Relaxed structures: Fm-3m PbS(100) on F-43m NdPdBi(100)

5 cells of PbS(100) on 4 of NdPdBi(100), with [031] along [01-1]; the film is strained by +2.3% and +2.3% in the plane and −0.5% along its normal. The learned potential PET-MAD placed the film on the substrate, for up to three pairs of terminations. DFT then relaxed up to 6 Å on each side of the interface, with the rest of the substrate held and the rest of the film rigid, and the same atoms of each slab alone.

The interface (28 Bi, 28 Nd, 40 Pb, 28 Pd and 40 S atoms), relaxed in r2SCAN+rVV10:
164
Lattice="0 9.6118 0 -9.6118 0 0 0 0 60.48" pbc="T T F"
Pd -0.009 2.409 7.38
Pd -4.815 7.215 7.38
Nd -4.811 0.044 8.705
Bi -7.156 2.412 8.669
Bi -2.47 2.412 8.667
Nd -4.811 4.783 8.708
Nd -0.006 4.85 8.705
Bi -7.276 7.218 8.667
Bi -2.35 7.218 8.669
Nd -0.005 9.589 8.708
Pd -7.212 0.005 10.436
Pd -2.411 0.004 10.436
Pd -7.217 4.81 10.436
Pd -2.406 4.811 10.436
Bi -4.809 0.004 12.141
Bi -0.002 0 12.14
Nd -7.211 2.407 12.123
Nd -2.404 2.407 12.123
Bi -4.808 4.806 12.14
Bi -0.004 4.81 12.141
Nd -7.209 7.212 12.123
Nd -2.405 7.213 12.123
Pd -4.806 2.403 13.866
Pd 0 2.403 13.866
Pd -4.806 7.209 13.866
Pd 0 7.209 13.866
Nd -4.806 0 15.565
Nd 0 0 15.565
Bi -7.209 2.403 15.565
Bi -2.403 2.403 15.565
Nd -4.806 4.806 15.565
Nd 0 4.806 15.565
Bi -7.209 7.209 15.565
Bi -2.403 7.209 15.565
Pd -7.209 0 17.264
Pd -2.403 0 17.264
Pd -7.209 4.806 17.264
Pd -2.403 4.806 17.264
Bi -4.806 0 18.963
Bi 0 0 18.963
Nd -7.209 2.403 18.963
Nd -2.403 2.403 18.963
Bi -4.806 4.806 18.963
Bi 0 4.806 18.963
Nd -7.209 7.209 18.963
Nd -2.403 7.209 18.963
Pd -4.806 2.403 20.662
Pd 0 2.403 20.662
Pd -4.806 7.209 20.662
Pd 0 7.209 20.662
Nd -4.806 0 22.361
Nd 0 0 22.361
Bi -7.209 2.403 22.361
Bi -2.403 2.403 22.361
Nd -4.806 4.806 22.361
Nd 0 4.806 22.361
Bi -7.209 7.209 22.361
Bi -2.403 7.209 22.361
Pd -7.209 0 24.06
Pd -2.403 0 24.06
Pd -7.209 4.806 24.06
Pd -2.403 4.806 24.06
Nd -7.179 2.413 25.728
Nd -2.386 2.422 25.717
Nd -2.394 7.237 25.707
Bi -9.609 0.007 25.797
Bi -4.792 0.006 25.808
Bi -9.593 4.829 25.775
Bi -4.801 4.834 25.818
Nd -7.197 7.224 25.751
Pd -9.538 2.409 27.416
Pd -4.808 2.442 27.449
Pd -4.726 7.219 27.517
Pd -0.031 7.233 27.497
Bi -2.333 2.531 28.944
Bi -2.393 6.844 28.997
Bi -7.18 7.3 29.044
Bi -7.176 2.305 29.062
Nd -9.324 4.776 29.232
Nd -4.559 0.102 29.283
Nd -0.147 0.043 29.381
Nd -4.985 4.765 29.501
Pd -2.259 4.67 30.675
Pd -7.094 9.537 30.746
S -2.409 8.734 30.849
S -4.706 1.699 32.094
Pb -1.931 2.156 32.115
S -0.101 4.655 32.056
Pb -8.127 7.115 32.105
S -9.018 0.525 32.212
S -5.745 5.471 32.159
Pb -7.385 2.913 32.25
Pb -3.178 6.167 32.722
Pb -5.161 8.72 32.674
Pb -8.585 0.389 35.161
Pb -4.59 2.353 35.196
Pb -0.657 4.394 35.235
S -1.878 1.449 35.291
S -7.609 3.419 35.312
Pb -6.454 6.058 35.301
S -9.584 7.246 35.277
S -5.803 9.167 35.305
S -3.752 5.19 35.367
Pb -2.617 8.29 35.355
S -8.507 0.456 38.182
Pb -1.778 1.417 38.182
S -4.662 2.378 38.182
Pb -7.545 3.34 38.182
S -0.817 4.301 38.182
Pb -3.701 5.262 38.182
S -6.584 6.223 38.182
Pb -9.468 7.184 38.182
S -2.74 8.146 38.182
Pb -5.623 9.107 38.182
Pb -8.507 0.456 41.139
S -1.778 1.417 41.139
Pb -4.662 2.378 41.139
S -7.545 3.34 41.139
Pb -0.817 4.301 41.139
S -3.701 5.262 41.139
Pb -6.584 6.223 41.139
S -9.468 7.184 41.139
Pb -2.74 8.146 41.139
S -5.623 9.107 41.139
S -8.507 0.456 44.096
Pb -1.778 1.417 44.096
S -4.662 2.378 44.096
Pb -7.545 3.34 44.096
S -0.817 4.301 44.096
Pb -3.701 5.262 44.096
S -6.584 6.223 44.096
Pb -9.468 7.184 44.096
S -2.74 8.146 44.096
Pb -5.623 9.107 44.096
Pb -8.507 0.456 47.054
S -1.778 1.417 47.054
Pb -4.662 2.378 47.054
S -7.545 3.34 47.054
Pb -0.817 4.301 47.054
S -3.701 5.262 47.054
Pb -6.584 6.223 47.054
S -9.468 7.184 47.054
Pb -2.74 8.146 47.054
S -5.623 9.107 47.054
S -8.496 0.449 50.198
Pb -1.773 1.412 50.176
S -4.652 2.371 50.198
Pb -7.54 3.334 50.176
S -0.807 4.293 50.198
Pb -3.696 5.256 50.176
S -6.574 6.216 50.198
Pb -9.463 7.179 50.176
S -2.729 8.138 50.198
Pb -5.618 9.101 50.176
Pb -8.516 0.451 52.942
S -1.754 1.405 52.927
Pb -4.671 2.373 52.942
S -7.521 3.327 52.927
Pb -0.827 4.295 52.942
S -3.676 5.25 52.927
Pb -6.594 6.218 52.942
S -9.444 7.172 52.927
Pb -2.749 8.14 52.942
S -5.599 9.094 52.927

The strained slab of Fm-3m PbS(100) alone (40 Pb and 40 S atoms), relaxed in r2SCAN+rVV10:
80
Lattice="0 9.6118 0 -9.6118 0 0 0 0 34.56" pbc="T T F"
S -8.176 0.629 6.987
Pb -1.663 1.473 6.953
S -4.331 2.552 6.987
Pb -7.43 3.396 6.953
S -0.486 4.474 6.987
Pb -3.586 5.318 6.953
S -6.253 6.397 6.987
Pb -9.353 7.24 6.953
S -2.409 8.319 6.987
Pb -5.508 9.162 6.953
Pb -8.293 0.561 9.744
S -1.54 1.533 9.709
Pb -4.449 2.483 9.744
S -7.308 3.455 9.709
Pb -0.604 4.406 9.744
S -3.463 5.378 9.709
Pb -6.371 6.328 9.744
S -9.23 7.3 9.709
Pb -2.526 8.25 9.744
S -5.385 9.222 9.709
S -8.302 0.566 12.848
Pb -1.573 1.527 12.848
S -4.457 2.488 12.848
Pb -7.34 3.45 12.848
S -0.612 4.411 12.848
Pb -3.496 5.372 12.848
S -6.379 6.333 12.848
Pb -9.263 7.294 12.848
S -2.535 8.255 12.848
Pb -5.418 9.217 12.848
Pb -8.302 0.566 15.805
S -1.573 1.527 15.805
Pb -4.457 2.488 15.805
S -7.34 3.45 15.805
Pb -0.612 4.411 15.805
S -3.496 5.372 15.805
Pb -6.379 6.333 15.805
S -9.263 7.294 15.805
Pb -2.535 8.255 15.805
S -5.418 9.217 15.805
S -8.302 0.566 18.762
Pb -1.573 1.527 18.762
S -4.457 2.488 18.762
Pb -7.34 3.45 18.762
S -0.612 4.411 18.762
Pb -3.496 5.372 18.762
S -6.379 6.333 18.762
Pb -9.263 7.294 18.762
S -2.535 8.255 18.762
Pb -5.418 9.217 18.762
Pb -8.302 0.566 21.719
S -1.573 1.527 21.719
Pb -4.457 2.488 21.719
S -7.34 3.45 21.719
Pb -0.612 4.411 21.719
S -3.496 5.372 21.719
Pb -6.379 6.333 21.719
S -9.263 7.294 21.719
Pb -2.535 8.255 21.719
S -5.418 9.217 21.719
Pb -1.568 1.522 24.842
Pb -7.335 3.444 24.842
Pb -3.491 5.366 24.842
Pb -9.258 7.289 24.842
Pb -5.413 9.211 24.842
S -8.291 0.558 24.864
S -4.447 2.481 24.864
S -0.602 4.403 24.864
S -6.369 6.326 24.864
S -2.524 8.248 24.864
Pb -8.311 0.56 27.607
S -1.549 1.515 27.593
Pb -4.466 2.483 27.607
S -7.316 3.437 27.593
Pb -0.622 4.405 27.607
S -3.472 5.359 27.593
Pb -6.389 6.327 27.607
S -9.239 7.282 27.593
Pb -2.544 8.25 27.607
S -5.394 9.204 27.593
